Relaxed structures: Pnna BiNbO4(110) on Pnma SrCaSn(101)

1 cell of BiNbO4(110) on 1 of SrCaSn(101), with [001] along [010]; the film is strained by +3.2% and −1.6% in the plane and −0.6% along its normal. The learned potential PET-MAD placed the film on the substrate, for up to three pairs of terminations. DFT then relaxed up to 6 Å on each side of the interface, with the rest of the substrate held and the rest of the film rigid, and the same atoms of each slab alone.

The interface (16 Bi, 16 Ca, 16 Nb, 64 O, 16 Sn and 16 Sr atoms), relaxed in r2SCAN+rVV10:
144
Lattice="5.1412 0 0 0 12.7726 0 0 0 60.48" pbc="T T F"
Sr 3.864 11.065 7.508
Sn 1.286 0.686 7.78
Sr 1.282 3.962 7.984
Ca 3.853 7.126 8.314
Sn 1.283 8.778 8.887
Ca 3.856 1.506 9.269
Ca 1.289 11.661 10.301
Sn 3.854 4.572 10.389
Ca 1.282 6.378 11.063
Sr 3.855 9.089 11.606
Sr 1.285 2.364 11.854
Sn 3.86 12.498 12.013
Sr 3.856 5.305 13.901
Sn 1.285 7.999 13.86
Sr 1.285 11.452 14.174
Ca 3.856 1.41 14.657
Sn 1.285 3.196 15.248
Ca 3.856 8.819 15.553
Ca 1.285 6.143 16.544
Sn 3.856 11.766 16.85
Ca 1.285 0.779 17.441
Sr 3.856 3.51 17.923
Sn 3.856 6.963 18.237
Sr 1.285 9.657 18.197
Sn 1.285 2.452 20.191
Sr 3.856 12.531 20.232
Sr 1.285 5.905 20.505
Ca 3.856 8.636 20.988
Sn 1.285 10.422 21.578
Ca 3.856 3.272 21.884
Ca 1.285 0.596 22.875
Sn 3.856 6.219 23.181
Ca 1.285 8.005 23.772
Sr 3.856 10.736 24.254
Sr 1.285 4.11 24.528
Sn 3.856 1.416 24.568
Sr 3.864 7.088 26.543
Sn 1.325 9.696 26.604
Sr 1.3 0.452 26.84
Ca 3.85 3.287 27.253
Sn 1.273 5.046 27.682
Ca 3.902 10.594 28.201
Sn 3.865 0.779 29.413
Ca 1.328 7.631 29.429
Ca 1.262 2.821 29.921
Sr 3.941 5.628 30.887
Sn 3.938 9.073 30.951
Sr 1.319 11.592 31.038
O 2.686 3.66 31.348
O 1.265 6.251 31.435
O 0.102 3.709 31.664
Bi 3.785 1.994 32.25
Bi 1.385 8.154 32.666
O 2.059 0.104 32.848
Nb 1.46 4.535 32.762
O 3.047 5.669 33.389
O 1.997 3.012 33.686
O 0.645 10.678 34.108
O 0.392 5.055 34.246
O 4.69 7.676 34.49
Nb 1.475 12.405 34.526
O 5.074 0.645 34.814
Nb 3.987 6.033 35.029
O 2.532 1.255 35.51
Bi 4.385 9.725 35.482
O 2.87 11.56 35.561
Bi 1.482 3.108 35.852
O 3.276 4.378 36.038
O 2.627 7.05 36.128
Nb 3.944 0.37 36.587
O 0.066 6.102 36.763
O 5.131 11.523 36.788
O 0.644 8.933 37.031
O 0.009 1.547 37.395
Nb 1.398 7.167 37.527
O 2.682 0.225 37.936
O 2.242 2.927 37.998
Bi 3.833 4.332 38.327
Bi 1.256 10.718 38.327
O 2.248 5.748 38.664
O 2.677 8.448 38.722
Nb 1.413 1.54 39.145
O 0.125 7.25 39.297
O 0.566 12.561 39.533
O 4.822 10.097 39.662
O 0.115 2.636 39.899
Nb 3.974 8.347 40.052
O 2.706 1.443 40.477
O 3.148 4.149 40.536
Bi 1.554 5.552 40.867
Bi 4.13 11.94 40.867
O 3.133 6.975 41.204
O 2.706 9.678 41.258
Nb 3.978 2.764 41.683
O 0.114 8.478 41.834
O 4.821 1.012 42.07
O 0.561 11.32 42.205
O 0.135 3.859 42.438
Nb 1.412 9.57 42.591
O 2.682 2.67 43.013
O 2.242 5.373 43.075
Bi 1.256 0.391 43.404
Bi 3.833 6.778 43.403
O 2.248 8.193 43.74
O 2.677 10.894 43.798
Nb 1.413 3.986 44.222
O 0.125 9.695 44.374
O 0.566 2.234 44.61
O 4.822 12.543 44.738
O 0.115 5.082 44.976
Nb 3.974 10.793 45.129
O 2.706 3.889 45.554
O 3.148 6.595 45.613
Bi 4.13 1.613 45.944
Bi 1.554 7.998 45.943
O 3.133 9.421 46.28
O 2.706 12.123 46.335
Nb 3.978 5.21 46.759
O 0.254 10.845 46.943
O 4.761 3.421 47.187
O 0.303 0.843 47.507
O 0.202 6.254 47.515
Nb 1.489 12.021 47.716
O 2.726 5.194 48.109
O 2.177 7.912 48.109
Bi 3.891 9.298 48.483
O 2.594 0.904 48.647
Bi 1.103 2.785 48.67
O 2.915 11.2 48.838
Nb 1.34 6.543 49.233
O 0.422 11.67 49.632
Nb 4.031 0.191 49.743
O 0.472 4.811 49.895
O 0.053 7.585 49.948
O 4.924 1.859 50.036
O 2.826 9.117 50.419
O 2.736 6.451 50.594
Bi 3.962 4.812 51.227
O 3.331 12.649 51.318
Bi 1.651 10.617 51.386
Nb 3.883 8.06 51.83
O 0.037 9.4 51.955
O 4.614 6.335 52.422
O 2.718 8.637 53.002

The strained slab of Pnna BiNbO4(110) alone (16 Bi, 16 Nb and 64 O atoms), relaxed in r2SCAN+rVV10:
96
Lattice="5.1412 0 0 0 12.7726 0 0 0 35.84" pbc="T T F"
O 1.918 3.412 6.948
O 0.869 6.275 7.703
O 4.505 3.774 7.876
Bi 3.149 2.088 8.052
Nb 0.988 4.446 8.237
O 1.997 0.061 8.682
Bi 1.576 7.693 9.047
O 2.045 3.185 9.469
O 2.732 6.029 9.63
O 0.227 4.888 10.118
O 0.628 10.609 10.105
O 5.022 7.632 10.27
Nb 1.471 12.335 10.318
O 0.024 0.674 10.724
Nb 4.088 5.907 10.977
O 2.634 1.306 11.304
Bi 4.383 9.738 11.448
O 2.937 11.594 11.381
Bi 1.506 3.063 11.663
O 3.297 4.412 11.95
O 2.76 7.218 12.056
Nb 3.967 0.398 12.446
O 0.137 6.15 12.634
O 5.064 11.493 12.742
O 0.69 8.967 12.946
O 0.05 1.566 13.263
Nb 1.5 7.23 13.408
O 2.72 0.264 13.824
O 2.279 2.967 13.886
Bi 3.871 4.372 14.214
Bi 1.294 10.758 14.215
O 2.285 5.787 14.552
O 2.714 8.488 14.61
Nb 1.45 1.58 15.033
O 0.163 7.289 15.185
O 0.604 12.601 15.421
O 4.86 10.137 15.55
O 0.152 2.675 15.787
Nb 4.012 8.387 15.94
O 2.743 1.483 16.365
O 3.185 4.189 16.424
Bi 1.592 5.592 16.755
Bi 4.168 11.98 16.755
O 3.17 7.015 17.091
O 2.743 9.717 17.146
Nb 4.015 2.804 17.571
O 0.151 8.518 17.721
O 4.859 1.052 17.958
O 0.598 11.36 18.093
O 0.172 3.899 18.326
Nb 1.449 9.61 18.479
O 2.72 2.71 18.901
O 2.279 5.412 18.963
Bi 1.294 0.431 19.292
Bi 3.871 6.818 19.291
O 2.285 8.233 19.628
O 2.714 10.934 19.686
Nb 1.45 4.026 20.11
O 0.163 9.735 20.262
O 0.604 2.274 20.498
O 4.86 12.583 20.626
O 0.152 5.121 20.864
Nb 4.012 10.833 21.017
O 2.743 3.929 21.442
O 3.185 6.634 21.501
Bi 4.168 1.653 21.832
Bi 1.592 8.038 21.831
O 3.17 9.461 22.168
O 2.743 12.163 22.223
Nb 4.015 5.25 22.647
O 0.292 10.885 22.831
O 4.799 3.46 23.075
O 0.341 0.883 23.395
O 0.239 6.293 23.403
Nb 1.526 12.061 23.604
O 2.764 5.234 23.997
O 2.214 7.952 23.997
Bi 3.928 9.338 24.371
O 2.632 0.944 24.535
Bi 1.14 2.825 24.558
O 2.952 11.24 24.726
Nb 1.378 6.583 25.121
O 0.46 11.709 25.52
Nb 4.068 0.231 25.631
O 0.509 4.851 25.783
O 0.09 7.625 25.836
O 4.961 1.899 25.924
O 2.863 9.157 26.307
O 2.774 6.491 26.482
Bi 4 4.852 27.115
O 3.368 12.688 27.206
Bi 1.688 10.657 27.274
Nb 3.92 8.1 27.718
O 0.074 9.44 27.843
O 4.651 6.375 28.31
O 2.756 8.677 28.89

The interface (16 Bi, 16 Ca, 16 Nb, 64 O, 16 Sn and 16 Sr atoms), relaxed in r2SCAN+rVV10:
144
Lattice="5.1412 0 0 0 12.7726 0 0 0 60.48" pbc="T T F"
Sr 3.864 11.065 7.512
Sn 1.286 0.686 7.785
Sr 1.282 3.962 7.989
Ca 3.853 7.126 8.319
Sn 1.283 8.778 8.892
Ca 3.856 1.506 9.274
Ca 1.289 11.661 10.306
Sn 3.854 4.572 10.393
Ca 1.282 6.378 11.068
Sr 3.855 9.089 11.611
Sr 1.285 2.364 11.859
Sn 3.86 12.498 12.018
Sr 3.856 5.305 13.906
Sn 1.285 7.999 13.865
Sr 1.285 11.452 14.179
Ca 3.856 1.41 14.662
Sn 1.285 3.196 15.252
Ca 3.856 8.819 15.558
Ca 1.285 6.143 16.549
Sn 3.856 11.766 16.855
Ca 1.285 0.779 17.445
Sr 3.856 3.51 17.928
Sn 3.856 6.963 18.242
Sr 1.285 9.657 18.201
Sn 1.285 2.452 20.196
Sr 3.856 12.531 20.236
Sr 1.285 5.905 20.51
Ca 3.856 8.636 20.992
Sn 1.285 10.422 21.583
Ca 3.856 3.272 21.889
Ca 1.285 0.596 22.88
Sn 3.856 6.219 23.185
Ca 1.285 8.005 23.776
Sr 3.856 10.736 24.259
Sr 1.285 4.11 24.532
Sn 3.856 1.416 24.573
Sr 3.841 7.032 26.604
Sn 1.302 9.671 26.568
Sr 1.282 0.456 26.809
Ca 3.833 3.212 27.278
Sn 1.266 4.879 27.816
Ca 3.878 10.543 28.123
Sn 3.813 0.748 29.362
Ca 1.236 7.598 29.44
Ca 1.153 2.551 30.139
Sr 3.731 5.322 30.655
Sr 1.394 11.597 30.68
Sn 3.818 8.855 30.751
O 1.009 6.059 31.319
O 5.032 3.573 31.748
O 2.417 3.394 31.805
Bi 3.615 1.62 32.362
O 1.571 0.518 32.574
Nb 1.185 4.72 32.571
Bi 1.203 8.669 32.704
O 1.915 10.72 32.747
O 2.882 5.534 33.303
Nb 1.193 12.018 34.054
O 0.26 4.954 34.199
O 5.134 10.43 34.187
O 4.395 7.652 34.464
O 4.871 0.279 34.685
Nb 3.796 5.976 34.921
O 2.601 1.518 35.258
O 2.414 11.651 35.399
Bi 3.851 9.59 35.586
Bi 1.266 3.004 35.811
O 2.998 4.363 35.939
O 2.355 6.979 35.995
Nb 3.685 0.356 36.405
O 4.937 6.027 36.671
O 0.369 8.899 36.893
O 4.56 11.391 36.87
O 4.951 1.537 37.187
Nb 1.132 7.158 37.371
O 2.4 0.23 37.786
O 1.96 2.932 37.849
Bi 3.551 4.338 38.177
Bi 0.974 10.723 38.177
O 1.966 5.753 38.514
O 2.395 8.453 38.572
Nb 1.13 1.546 38.995
O 4.984 7.255 39.147
O 0.284 12.566 39.383
O 4.54 10.102 39.512
O 4.974 2.641 39.749
Nb 3.692 8.353 39.902
O 2.424 1.448 40.327
O 2.866 4.154 40.386
Bi 1.272 5.557 40.717
Bi 3.848 11.945 40.717
O 2.851 6.98 41.054
O 2.424 9.683 41.108
Nb 3.696 2.769 41.533
O 4.973 8.483 41.684
O 4.539 1.017 41.92
O 0.279 11.325 42.055
O 4.994 3.865 42.288
Nb 1.13 9.575 42.441
O 2.4 2.676 42.863
O 1.96 5.378 42.925
Bi 0.974 0.396 43.254
Bi 3.551 6.783 43.253
O 1.966 8.199 43.591
O 2.395 10.899 43.648
Nb 1.13 3.991 44.072
O 4.984 9.7 44.224
O 0.284 2.24 44.46
O 4.54 12.548 44.589
O 4.974 5.087 44.826
Nb 3.692 10.798 44.979
O 2.424 3.894 45.404
O 2.866 6.6 45.463
Bi 3.848 1.619 45.794
Bi 1.272 8.003 45.794
O 2.851 9.426 46.13
O 2.424 12.129 46.185
Nb 3.696 5.215 46.61
O 5.004 10.943 46.784
O 4.502 3.459 46.983
O 0.287 0.983 47.11
O 4.945 6.398 47.353
Nb 1.125 12.027 47.551
O 2.458 5.172 47.977
O 1.936 7.779 47.982
Bi 1.082 2.809 48.181
Bi 3.571 9.112 48.372
O 2.562 0.698 48.658
O 2.048 10.616 48.676
Nb 1.093 6.345 49.086
O 0.266 4.661 49.315
O 0.142 12.202 49.44
O 4.978 2.169 49.707
O 5.075 7.543 50.025
Nb 3.73 0.491 50.08
Bi 3.648 3.802 50.518
O 2.907 8.87 50.47
O 2.207 6.224 50.574
Bi 1.516 10.476 50.775
O 3.042 11.816 51.102
O 3.235 1.782 51.356
Nb 3.759 7.108 51.447
O 4.359 5.313 51.833
O 3.78 7.914 52.96

The strained slab of Pnna BiNbO4(110) alone (16 Bi, 16 Nb and 64 O atoms), relaxed in r2SCAN+rVV10:
96
Lattice="5.1412 0 0 0 12.7726 0 0 0 35.84" pbc="T T F"
O 0.968 5.008 6.99
O 4.591 2.612 7.918
Nb 0.563 4.031 8.358
O 1.563 12.194 8.645
Bi 0.882 7.974 8.925
Bi 3.275 1.259 8.999
O 1.995 3.106 9.267
O 2.123 6.31 9.558
O 4.709 4.984 9.703
O 4.595 10.347 9.777
O 1.869 9.454 9.952
Nb 0.887 11.535 10.143
O 4.504 7.662 10.341
O 4.851 0.336 10.488
Nb 3.498 6 10.8
O 2.747 1.56 11.188
Bi 3.506 9.494 11.411
O 2.353 11.599 11.407
Bi 1.279 3.013 11.596
O 2.888 4.441 11.827
O 2.473 7.179 12.044
Nb 3.724 0.266 12.374
O 4.972 6.002 12.435
O 4.777 11.425 12.553
O 0.385 8.871 12.876
O 4.971 1.471 13.102
Nb 1.04 7.157 13.293
O 2.411 0.206 13.69
O 1.971 2.908 13.752
Bi 3.562 4.314 14.08
Bi 0.985 10.699 14.081
O 1.977 5.729 14.417
O 2.406 8.429 14.475
Nb 1.141 1.522 14.898
O 4.995 7.231 15.05
O 0.295 12.542 15.287
O 4.551 10.078 15.415
O 4.984 2.617 15.652
Nb 3.703 8.329 15.805
O 2.434 1.424 16.23
O 2.877 4.13 16.29
Bi 1.283 5.533 16.62
Bi 3.859 11.921 16.62
O 2.862 6.957 16.957
O 2.434 9.659 17.011
Nb 3.706 2.745 17.436
O 4.984 8.459 17.587
O 4.55 0.993 17.823
O 0.29 11.301 17.958
O 5.005 3.841 18.191
Nb 1.141 9.551 18.345
O 2.411 2.652 18.766
O 1.971 5.354 18.829
Bi 0.985 0.372 19.157
Bi 3.562 6.759 19.157
O 1.977 8.175 19.494
O 2.406 10.875 19.552
Nb 1.141 3.967 19.975
O 4.995 9.677 20.127
O 0.295 2.216 20.363
O 4.551 12.524 20.492
O 4.984 5.063 20.729
Nb 3.703 10.774 20.882
O 2.434 3.87 21.307
O 2.877 6.576 21.366
Bi 3.859 1.595 21.697
Bi 1.283 7.979 21.697
O 2.862 9.402 22.034
O 2.434 12.104 22.088
Nb 3.706 5.191 22.513
O 5.015 10.918 22.687
O 4.513 3.435 22.886
O 0.298 0.959 23.013
O 4.956 6.374 23.257
Nb 1.135 12.004 23.455
O 2.469 5.148 23.88
O 1.947 7.755 23.885
Bi 1.092 2.785 24.085
Bi 3.582 9.088 24.276
O 2.572 0.674 24.561
O 2.059 10.592 24.579
Nb 1.103 6.321 24.989
O 0.277 4.637 25.218
O 0.152 12.178 25.343
O 4.988 2.145 25.61
O 5.086 7.519 25.928
Nb 3.74 0.467 25.984
Bi 3.659 3.778 26.422
O 2.918 8.846 26.373
O 2.218 6.2 26.477
Bi 1.527 10.452 26.678
O 3.053 11.792 27.006
O 3.246 1.758 27.259
Nb 3.77 7.084 27.35
O 4.369 5.289 27.736
O 3.79 7.89 28.863
